Relaxed structures from a DFT study of Pt(MeCp)Me3 adsorbed on hydroxylated monoclinic ZrO2(-111), with 4.5 bridging OH per nm²

They can include metastable forms and reference structures, such as a clean host or a free molecule. Learned potentials proposed many of the starting structures, and made any amorphous part.

A slab (C9H28O78PtZr36), relaxed in r2SCAN+rVV10 with the first 45 atoms held:
152
Lattice="11.9703 0 0 -4.9808 11.1149 0 0 0 31" pbc="T T F"
H 0.136 2.003 5.001
H 6.455 5.707 5.001
H 0.808 9.414 5
H 7.439 2.711 5.131
H 1.79 6.416 5.131
H -3.862 10.115 5.135
O -0.314 2.757 5.399
O 6.005 6.461 5.4
O 0.357 10.167 5.4
O 7.946 3.331 5.665
O 2.297 7.037 5.664
O -3.355 10.739 5.665
O 10.665 0.424 6.316
O 5.014 4.129 6.315
O -0.636 7.834 6.316
O 4.149 0.677 6.63
O 8.146 0.699 6.563
Zr 9.684 2.355 6.648
O -1.501 4.382 6.631
O 2.496 4.404 6.561
Zr 4.033 6.059 6.648
O -3.155 8.109 6.562
O 4.819 8.087 6.63
Zr -1.617 9.764 6.647
Zr 3.741 2.632 7.046
Zr -1.91 6.337 7.046
Zr 4.411 10.042 7.046
Zr 6.226 0.108 7.101
Zr 0.575 3.813 7.1
Zr 6.894 7.518 7.101
O 1.75 2.014 7.175
O 8.07 5.719 7.178
O 2.42 9.424 7.178
Zr 0.501 0.4 7.405
Zr 6.821 4.106 7.405
Zr 1.17 7.811 7.405
O 5.89 2.14 7.743
O 0.24 5.845 7.743
O 6.559 9.55 7.743
O -0.659 2.231 8.026
O 5.661 5.936 8.027
O 0.011 9.641 8.027
O 8.57 3.07 8.241
O 2.919 6.775 8.241
O -2.731 10.48 8.24
O 3.798 3.009 8.989
O -1.852 6.72 8.986
O 4.466 10.424 8.992
O 6.69 0.197 9.324
O 1.037 3.898 9.315
O 7.351 7.609 9.318
O 0.242 0.317 9.545
O 6.561 4.018 9.545
O 0.912 7.724 9.547
Zr 5.564 2.029 9.845
Zr -0.087 5.734 9.844
Zr 6.224 9.446 9.855
O 4.248 0.464 10.01
O -1.405 4.17 10.005
O 4.913 7.873 10.017
Zr -0.282 2.34 10.168
Zr 6.036 6.045 10.166
Zr 0.389 9.751 10.17
Zr 8.62 3.56 10.258
Zr 2.967 7.257 10.263
Zr -2.679 10.966 10.258
O 9.742 1.731 10.42
O 4.09 5.427 10.414
O -1.556 9.136 10.42
Zr 8.436 0.156 10.6
Zr 2.775 3.862 10.586
Zr -2.876 7.57 10.579
O 1.779 1.873 10.884
O 8.094 5.585 10.876
O 2.447 9.283 10.888
O 7.306 1.995 11.118
O 1.649 5.692 11.111
O -3.995 9.408 11.106
O 4.543 2.88 11.444
O -1.112 6.582 11.439
O 5.21 10.297 11.458
O -0.211 2.855 12.188
O 6.09 6.524 12.193
O 0.44 10.246 12.198
O 8.988 3.685 12.391
O 3.337 7.345 12.392
O -2.303 11.073 12.396
O 8.087 0.044 12.709
O 2.449 3.751 12.693
O -3.203 7.458 12.682
Zr 1.529 1.778 13.019
Zr 7.843 5.49 13.019
Zr 2.196 9.182 13.021
O 0.267 0.182 13.258
Zr 7.764 2.09 13.313
O 6.589 3.884 13.269
Zr 2.115 5.785 13.33
O 0.935 7.583 13.257
Zr -3.539 9.496 13.312
Zr 4.6 3.257 13.384
Zr -1.052 6.966 13.377
Zr 5.264 10.675 13.423
O 9.84 1.551 13.72
Zr -1.351 3.556 13.766
O 4.186 5.215 13.813
Zr 4.972 7.244 13.779
O -1.463 8.925 13.798
O 6.52 8.879 13.81
Zr -0.678 10.946 13.789
O 5.843 1.491 13.874
O 0.189 5.195 13.867
O 3.321 1.757 14.123
O -2.332 5.473 14.121
O 3.995 9.143 14.086
O 0.375 2.552 14.77
O 6.711 6.274 14.771
O 1.067 9.966 14.768
O 8.66 3.12 15.041
O 2.986 6.844 15.04
O -2.668 10.537 15.039
H 0.882 3.175 15.302
H 7.226 6.915 15.271
H 1.597 10.595 15.27
H 1.874 0.185 15.432
H 8.206 3.871 15.443
H 2.532 7.608 15.415
H 11.326 0.689 15.795
C 5.697 11.053 16.233
H 8.742 1.024 16.354
C 9.298 0.117 16.552
H 7.068 9.326 16.652
C 6.079 9.756 16.728
H 4.374 7.079 17.197
C 3.854 10.063 17.216
C 4.949 9.136 17.308
H 2.846 9.877 17.558
C 4.887 7.761 17.884
H 5.887 7.368 18.07
H 9.908 2.507 18.646
Pt 5.484 11.076 18.558
H 0.657 1.436 18.665
H 4.336 7.75 18.826
H -3.917 10.846 18.999
C 0.359 0.537 19.209
C 9.807 1.719 19.396
H 8.757 1.61 19.673
H 0.367 0.748 20.277
H 10.385 1.988 20.278
C 5.249 10.268 20.428
H 5.937 9.426 20.533
H 4.219 9.917 20.517
H 5.447 10.992 21.217

A slab (C9H28O78PtZr36), relaxed in r2SCAN+rVV10 with the first 45 atoms held:
152
Lattice="11.9703 0 0 -4.9808 11.1149 0 0 0 31" pbc="T T F"
H 0.136 2.003 5.001
H 6.455 5.707 5.001
H 0.808 9.414 5
H 7.439 2.711 5.131
H 1.79 6.416 5.131
H -3.862 10.115 5.135
O -0.314 2.757 5.399
O 6.005 6.461 5.4
O 0.357 10.167 5.4
O 7.946 3.331 5.665
O 2.297 7.037 5.664
O -3.355 10.739 5.665
O 10.665 0.424 6.316
O 5.014 4.129 6.315
O -0.636 7.834 6.316
O 4.149 0.677 6.63
O 8.146 0.699 6.563
Zr 9.684 2.355 6.648
O -1.501 4.382 6.631
O 2.496 4.404 6.561
Zr 4.033 6.059 6.648
O -3.155 8.109 6.562
O 4.819 8.087 6.63
Zr -1.617 9.764 6.647
Zr 3.741 2.632 7.046
Zr -1.91 6.337 7.046
Zr 4.411 10.042 7.046
Zr 6.226 0.108 7.101
Zr 0.575 3.813 7.1
Zr 6.894 7.518 7.101
O 1.75 2.014 7.175
O 8.07 5.719 7.178
O 2.42 9.424 7.178
Zr 0.501 0.4 7.405
Zr 6.821 4.106 7.405
Zr 1.17 7.811 7.405
O 5.89 2.14 7.743
O 0.24 5.845 7.743
O 6.559 9.55 7.743
O -0.659 2.231 8.026
O 5.661 5.936 8.027
O 0.011 9.641 8.027
O 8.57 3.07 8.241
O 2.919 6.775 8.241
O -2.731 10.48 8.24
O 3.796 3.013 8.993
O -1.853 6.715 8.988
O 4.467 10.425 8.987
O 6.682 0.2 9.32
O 1.039 3.901 9.322
O 7.355 7.604 9.315
O 0.242 0.315 9.546
O 6.561 4.021 9.545
O 0.91 7.723 9.546
Zr -0.087 5.734 9.843
Zr 6.232 9.439 9.844
Zr 5.554 2.036 9.855
O 4.244 0.464 10.018
O -1.403 4.168 10.007
O 4.915 7.875 10.005
Zr -0.281 2.341 10.169
Zr 6.036 6.045 10.168
Zr 0.385 9.751 10.168
Zr 8.621 3.558 10.259
Zr 2.969 7.265 10.258
Zr -2.683 10.962 10.263
O 9.743 1.726 10.419
O 4.091 5.435 10.42
O -1.56 9.131 10.415
Zr 8.424 0.16 10.581
Zr 2.785 3.86 10.6
Zr -2.877 7.567 10.585
O 1.778 1.872 10.887
O 8.096 5.578 10.883
O 2.443 9.29 10.876
O 7.304 1.999 11.112
O 1.655 5.699 11.116
O -4.003 9.398 11.111
O -1.112 6.582 11.441
O 5.207 10.287 11.441
O 4.544 2.889 11.462
O -0.231 2.835 12.193
O 6.106 6.556 12.19
O 0.44 10.236 12.197
O 8.995 3.665 12.393
O 3.341 7.388 12.39
O -2.315 11.049 12.391
O 8.095 0.049 12.683
O 2.437 3.75 12.708
O -3.205 7.456 12.691
Zr 1.524 1.771 13.019
Zr 7.846 5.485 13.021
Zr 2.193 9.195 13.019
O 0.936 7.587 13.249
O 0.264 0.173 13.262
Zr 7.764 2.087 13.313
O 6.588 3.887 13.274
Zr 2.112 5.795 13.307
Zr -3.535 9.491 13.33
Zr 4.595 3.263 13.426
Zr -1.051 6.964 13.379
Zr 5.266 10.671 13.378
O 4.19 5.253 13.735
O 5.85 1.48 13.839
O 9.835 1.514 13.797
Zr -1.349 3.54 13.787
Zr 4.969 7.258 13.77
O -1.466 8.918 13.803
Zr -0.682 10.946 13.787
O 0.193 5.198 13.874
O 6.508 8.899 13.868
O 3.323 1.732 14.081
O -2.329 5.467 14.119
O 3.987 9.179 14.123
O 0.393 2.563 14.761
O 6.696 6.259 14.775
O 1.054 9.958 14.767
O 8.659 3.144 15.03
O 2.997 6.835 15.036
O -2.65 10.546 15.037
H 0.932 3.205 15.237
H 7.203 6.896 15.291
H 1.567 10.55 15.327
H 1.891 0.196 15.428
H 8.223 3.914 15.413
H 2.542 7.583 15.439
H 5.642 4.262 15.97
H 6.803 1.323 16.162
H 3.034 4.817 16.155
C 4.888 3.591 16.369
C 3.484 3.887 16.476
C 5.111 2.312 16.984
C 6.423 1.624 17.141
C 2.852 2.802 17.127
C 3.858 1.827 17.435
H 1.799 2.711 17.351
H 7.178 2.284 17.571
H 6.33 0.743 17.777
H 3.695 0.877 17.921
H 4.534 6.37 18.196
Pt 4.307 3.816 18.629
C 4.099 5.819 19.032
H 3.037 6.057 19.113
H 6.776 4.464 19.203
C 6.022 3.898 19.756
H 6.373 2.875 19.913
H 4.603 6.102 19.955
H 2.287 3.458 20.245
C 3.361 3.515 20.429
H 5.862 4.37 20.724
H 3.711 2.578 20.863
H 3.561 4.329 21.125

A slab (C9H28O78PtZr36), relaxed in r2SCAN+rVV10 with the first 45 atoms held:
152
Lattice="11.9703 0 0 -4.9808 11.1149 0 0 0 31" pbc="T T F"
H 0.136 2.003 5.001
H 6.455 5.707 5.001
H 0.808 9.414 5
H 7.439 2.711 5.131
H 1.79 6.416 5.131
H -3.862 10.115 5.135
O -0.314 2.757 5.399
O 6.005 6.461 5.4
O 0.357 10.167 5.4
O 7.946 3.331 5.665
O 2.297 7.037 5.664
O -3.355 10.739 5.665
O 10.665 0.424 6.316
O 5.014 4.129 6.315
O -0.636 7.834 6.316
O 4.149 0.677 6.63
O 8.146 0.699 6.563
Zr 9.684 2.355 6.648
O -1.501 4.382 6.631
O 2.496 4.404 6.561
Zr 4.033 6.059 6.648
O -3.155 8.109 6.562
O 4.819 8.087 6.63
Zr -1.617 9.764 6.647
Zr 3.741 2.632 7.046
Zr -1.91 6.337 7.046
Zr 4.411 10.042 7.046
Zr 6.226 0.108 7.101
Zr 0.575 3.813 7.1
Zr 6.894 7.518 7.101
O 1.75 2.014 7.175
O 8.07 5.719 7.178
O 2.42 9.424 7.178
Zr 0.501 0.4 7.405
Zr 6.821 4.106 7.405
Zr 1.17 7.811 7.405
O 5.89 2.14 7.743
O 0.24 5.845 7.743
O 6.559 9.55 7.743
O -0.659 2.231 8.026
O 5.661 5.936 8.027
O 0.011 9.641 8.027
O 8.57 3.07 8.241
O 2.919 6.775 8.241
O -2.731 10.48 8.24
O 3.796 3.014 8.992
O -1.853 6.714 8.989
O 4.468 10.424 8.987
O 6.682 0.199 9.319
O 1.04 3.901 9.323
O 7.356 7.604 9.316
O 0.242 0.314 9.546
O 6.561 4.021 9.545
O 0.91 7.722 9.546
Zr -0.086 5.734 9.845
Zr 6.233 9.439 9.844
Zr 5.554 2.036 9.855
O 4.244 0.463 10.018
O -1.402 4.168 10.009
O 4.915 7.875 10.006
Zr -0.281 2.341 10.169
Zr 6.037 6.045 10.168
Zr 0.386 9.75 10.168
Zr 8.621 3.556 10.258
Zr 2.969 7.265 10.258
Zr -2.682 10.962 10.263
O 9.744 1.726 10.419
O 4.092 5.435 10.419
O -1.561 9.132 10.414
Zr 8.425 0.16 10.579
Zr 2.785 3.861 10.601
Zr -2.875 7.567 10.586
O 1.777 1.872 10.888
O 8.099 5.577 10.883
O 2.444 9.29 10.875
O 7.305 1.998 11.106
O 1.656 5.7 11.118
O -4.001 9.399 11.113
O -1.108 6.583 11.444
O 5.211 10.289 11.44
O 4.54 2.886 11.459
O -0.231 2.834 12.195
O 6.108 6.558 12.188
O 0.438 10.226 12.195
O 8.995 3.662 12.395
O 3.337 7.39 12.39
O -2.313 11.053 12.394
O 8.098 0.048 12.681
O 2.436 3.748 12.71
O -3.204 7.454 12.692
Zr 1.526 1.773 13.02
Zr 7.846 5.482 13.018
Zr 2.191 9.195 13.018
O 0.267 0.174 13.271
Zr 7.759 2.084 13.31
O 6.585 3.886 13.257
Zr 2.115 5.795 13.314
O 0.939 7.587 13.269
Zr -3.533 9.49 13.33
Zr 4.593 3.263 13.426
Zr -1.05 6.96 13.384
Zr 5.268 10.671 13.378
O 4.189 5.255 13.72
O 5.847 1.466 13.81
O 9.836 1.515 13.8
Zr -1.352 3.534 13.786
Zr 4.968 7.262 13.766
O -1.463 8.916 13.804
Zr -0.681 10.948 13.787
O 0.193 5.194 13.877
O 6.509 8.899 13.866
O 3.321 1.736 14.095
O -2.331 5.46 14.121
O 3.988 9.18 14.121
O 0.396 2.567 14.765
O 6.695 6.259 14.77
O 1.062 9.975 14.77
O 8.626 3.126 15.039
O 3.013 6.827 15.04
O -2.647 10.541 15.039
H 0.917 3.231 15.232
H 7.202 6.882 15.301
H 1.577 10.609 15.279
H 1.889 0.191 15.42
H 8.186 3.892 15.426
H 2.563 7.58 15.442
H 5.657 4.454 15.765
C 5.04 3.689 16.223
H 3.062 4.727 16.411
H 6.464 2.019 16.593
C 3.654 3.84 16.599
C 5.463 2.413 16.691
H 1.303 1.76 17.102
C 4.365 1.774 17.326
C 3.237 2.663 17.267
H 4.359 0.782 17.753
C 1.877 2.375 17.801
H 1.314 3.296 17.963
H 5.479 6.213 18.136
Pt 4.93 3.703 18.546
H 1.93 1.838 18.75
H 7.502 3.994 18.96
C 5.062 5.702 19.006
H 4.065 6.092 19.214
C 6.72 3.496 19.535
H 6.947 2.431 19.614
H 5.704 5.877 19.869
H 2.987 3.714 20.284
C 4.056 3.52 20.395
H 6.682 3.927 20.535
H 4.21 2.504 20.76
H 4.471 4.225 21.114

A slab (C9H28O78PtZr36), relaxed in r2SCAN+rVV10 with the first 45 atoms held:
152
Lattice="11.9703 0 0 -4.9808 11.1149 0 0 0 31" pbc="T T F"
H 0.136 2.003 5.001
H 6.455 5.707 5.001
H 0.808 9.414 5
H 7.439 2.711 5.131
H 1.79 6.416 5.131
H -3.862 10.115 5.135
O -0.314 2.757 5.399
O 6.005 6.461 5.4
O 0.357 10.167 5.4
O 7.946 3.331 5.665
O 2.297 7.037 5.664
O -3.355 10.739 5.665
O 10.665 0.424 6.316
O 5.014 4.129 6.315
O -0.636 7.834 6.316
O 4.149 0.677 6.63
O 8.146 0.699 6.563
Zr 9.684 2.355 6.648
O -1.501 4.382 6.631
O 2.496 4.404 6.561
Zr 4.033 6.059 6.648
O -3.155 8.109 6.562
O 4.819 8.087 6.63
Zr -1.617 9.764 6.647
Zr 3.741 2.632 7.046
Zr -1.91 6.337 7.046
Zr 4.411 10.042 7.046
Zr 6.226 0.108 7.101
Zr 0.575 3.813 7.1
Zr 6.894 7.518 7.101
O 1.75 2.014 7.175
O 8.07 5.719 7.178
O 2.42 9.424 7.178
Zr 0.501 0.4 7.405
Zr 6.821 4.106 7.405
Zr 1.17 7.811 7.405
O 5.89 2.14 7.743
O 0.24 5.845 7.743
O 6.559 9.55 7.743
O -0.659 2.231 8.026
O 5.661 5.936 8.027
O 0.011 9.641 8.027
O 8.57 3.07 8.241
O 2.919 6.775 8.241
O -2.731 10.48 8.24
O 3.797 3.01 8.988
O -1.852 6.72 8.986
O 4.467 10.423 8.993
O 6.69 0.196 9.323
O 1.036 3.899 9.314
O 7.352 7.61 9.319
O 0.241 0.316 9.545
O 6.561 4.018 9.546
O 0.911 7.725 9.547
Zr 5.564 2.029 9.844
Zr -0.087 5.734 9.844
Zr 6.224 9.446 9.855
O 4.248 0.464 10.007
O -1.405 4.17 10.005
O 4.914 7.874 10.017
Zr -0.283 2.34 10.167
Zr 6.036 6.046 10.169
Zr 0.389 9.751 10.17
Zr 8.62 3.561 10.258
Zr 2.968 7.257 10.263
Zr -2.679 10.967 10.258
O 9.742 1.73 10.42
O 4.091 5.427 10.415
O -1.557 9.136 10.419
Zr 8.436 0.155 10.6
Zr 2.774 3.862 10.584
Zr -2.876 7.57 10.58
O 1.777 1.873 10.883
O 8.094 5.585 10.876
O 2.448 9.283 10.888
O 7.307 1.994 11.116
O 1.648 5.694 11.111
O -3.996 9.409 11.111
O 4.539 2.877 11.441
O -1.112 6.582 11.44
O 5.214 10.298 11.461
O -0.213 2.852 12.189
O 6.091 6.531 12.197
O 0.44 10.245 12.194
O 8.992 3.683 12.389
O 3.337 7.346 12.392
O -2.304 11.075 12.393
O 8.088 0.045 12.708
O 2.446 3.752 12.69
O -3.204 7.459 12.683
Zr 1.528 1.78 13.019
Zr 7.844 5.49 13.019
Zr 2.195 9.181 13.02
O 6.588 3.882 13.248
O 0.269 0.183 13.271
Zr 7.763 2.09 13.307
Zr 2.116 5.786 13.33
O 0.935 7.583 13.261
Zr -3.535 9.498 13.312
Zr 4.6 3.26 13.379
Zr -1.053 6.966 13.378
Zr 5.265 10.673 13.426
O 9.841 1.549 13.733
Zr -1.35 3.554 13.768
O 4.185 5.214 13.802
Zr 4.97 7.242 13.787
O -1.465 8.924 13.797
O 6.52 8.89 13.834
Zr -0.678 10.951 13.788
O 5.844 1.493 13.873
O 0.19 5.194 13.868
O 3.322 1.763 14.119
O -2.332 5.474 14.123
O 3.994 9.143 14.086
O 0.377 2.553 14.774
O 6.705 6.252 14.767
O 1.064 9.971 14.763
O 8.648 3.13 15.035
O 3.001 6.841 15.037
O -2.639 10.556 15.03
H 0.884 3.188 15.292
H 7.218 6.836 15.333
H 1.604 10.604 15.251
H 1.909 0.213 15.412
H 8.194 3.877 15.44
H 2.562 7.605 15.429
H 11.343 0.536 15.916
H 8.749 1.137 16.149
H 7.479 8.7 16.142
C 5.607 11 16.345
C 9.193 0.207 16.48
C 5.825 9.731 16.986
C 7.128 9.023 17.125
C 3.578 10.264 17.175
H 2.53 10.198 17.426
C 4.577 9.281 17.481
H -4.065 9.675 17.525
H 7.034 8.153 17.777
H 4.412 8.347 17.998
H 10.29 2.721 18.097
Pt 10.077 0.181 18.608
H 0.602 0.828 19.045
C 9.883 2.194 18.962
H 8.825 2.436 19.073
C -0.13 0.294 19.655
H 7.21 10.391 19.842
H 10.419 2.502 19.859
H 3.151 10.972 20.321
C 4.231 11.046 20.456
H -0.243 0.81 20.608
H 4.609 10.126 20.906
H 9.433 0.768 21.117
